Relaxed point defects in YScTeCu2Se3 (P3m1)

Each is one defect in a periodic cell, named by the atoms that it adds and removes. Nearby atoms may have rearranged, and its site needn't be the most stable one. Unless it was free, the lattice is the bulk crystal's, which may come from another functional.

One interstitial H atom (Cu14HSc7Se21Te7Y7, charge +1), loosely relaxed in r2SCAN:
57
Lattice="-8.1986 -7.1002 0 -10.2482 3.5501 0 0 0 -12.8747" pbc="T T T"
Y -14.362 -3.534 -12.864
Y -6.166 -3.509 -12.856
Y -4.12 0.024 -12.836
Te -12.325 -4.714 -10.854
Te -10.277 -1.166 -10.865
Te -2.088 -1.181 -10.863
Te -8.305 -4.688 -10.833
Cu -16.427 -2.349 -10.761
Te -6.193 -1.155 -10.85
Te -14.314 -1.128 -10.83
Te -8.248 2.302 -10.838
Cu -10.312 -5.941 -9.915
Cu -12.3 -2.369 -9.922
Cu -8.224 -2.326 -9.924
Cu -4.16 -2.309 -9.915
Cu -10.327 1.189 -9.906
Cu -6.155 1.215 -9.925
H -16.543 -2.316 -8.885
Se -10.284 -5.895 -7.536
Se -12.294 -2.356 -7.543
Se -8.218 -2.31 -7.543
Se -4.124 -2.329 -7.535
Se -10.303 1.207 -7.535
Se -6.167 1.204 -7.543
Se -16.438 -2.337 -7.367
Sc -14.227 -3.598 -6.162
Sc -10.226 -3.516 -6.198
Sc -6.176 -3.369 -6.151
Sc -12.334 -0.005 -6.193
Sc -4.128 0.032 -6.206
Sc -8.25 0.064 -6.194
Sc -0.166 -0.047 -6.128
Se -12.33 -4.738 -4.573
Se -8.248 -4.723 -4.604
Se -14.395 -1.185 -4.621
Se -10.294 -1.179 -4.598
Se -6.199 -1.154 -4.569
Se -2.114 -1.19 -4.565
Se -8.245 2.377 -4.613
Cu -10.268 -5.918 -3.866
Cu -16.447 -2.355 -3.903
Cu -12.35 -2.351 -3.885
Cu -8.248 -2.364 -3.88
Cu -4.173 -2.387 -3.866
Cu -10.281 1.191 -3.887
Cu -6.206 1.22 -3.869
Se -10.279 -5.888 -1.461
Se -8.217 -2.361 -1.472
Se -16.412 -2.332 -1.471
Se -12.333 -2.331 -1.476
Se -4.119 -2.335 -1.461
Se -10.248 1.218 -1.479
Se -6.16 1.209 -1.461
Y -8.232 -7.074 -0.005
Y -10.292 -3.511 -0.004
Y -12.297 0.038 -0.013
Y -8.213 0.004 -0.013

One interstitial H atom (Cu14HSc7Se21Te7Y7, charge -1), loosely relaxed in r2SCAN:
57
Lattice="-8.1986 -7.1002 0 -10.2482 3.5501 0 0 0 -12.8747" pbc="T T T"
Y -14.279 -3.584 -12.787
Y -10.223 -3.547 -12.815
Y -6.114 -3.53 -12.802
Y -12.303 -0.05 -12.79
Y -8.14 -0.038 -12.785
Y -4.069 -0.019 -12.818
Te -8.182 -4.882 -10.971
Te -1.915 -1.158 -10.97
Te -8.277 2.404 -10.953
Te -12.295 -4.782 -10.808
Te -14.352 -1.195 -10.8
Te -10.214 -1.222 -10.798
Te -6.114 -1.204 -10.794
Cu -8.153 -2.518 -10.04
Cu -12.292 -2.392 -9.981
Cu -3.961 -2.322 -10.028
Cu -6.251 1.214 -10.004
Cu -10.252 -5.943 -9.913
Cu -16.378 -2.376 -9.87
Cu -10.222 1.133 -9.886
Se -10.231 -5.914 -7.555
Se -12.292 -2.371 -7.589
Se -8.153 -2.392 -7.615
Se -4.055 -2.327 -7.609
Se -6.177 1.207 -7.59
Se -16.41 -2.35 -7.518
Se -10.238 1.203 -7.532
Sc -8.214 -7.092 -6.16
Sc -14.347 -3.523 -6.221
Sc -10.224 -3.516 -6.226
Sc -6.076 -3.508 -6.243
Sc -12.302 -0.032 -6.216
Sc -8.222 -0.035 -6.231
Sc -4.104 0.056 -6.24
Se -8.221 -4.68 -4.65
Se -10.236 -1.262 -4.682
Se -14.279 -1.156 -4.678
Se -2.13 -1.174 -4.66
Se -8.134 2.296 -4.683
Se -12.355 -4.709 -4.649
Se -6.137 -1.204 -4.635
Cu -10.325 -5.85 -3.951
Cu -4.126 -2.408 -3.863
Cu -12.281 -2.337 -3.871
Cu -8.191 -2.319 -3.869
Cu -6.118 1.142 -3.856
Cu -17.265 -2.839 -3.435
Cu -10.305 2.169 -3.428
H -8.263 -7.056 -2.598
Se -10.407 -5.816 -1.5
Se -16.103 -2.239 -1.487
Se -10.216 0.856 -1.483
Se -12.271 -2.392 -1.439
Se -8.152 -2.398 -1.443
Se -4.052 -2.361 -1.443
Se -6.138 1.166 -1.437
Y -10.194 3.512 -0.486
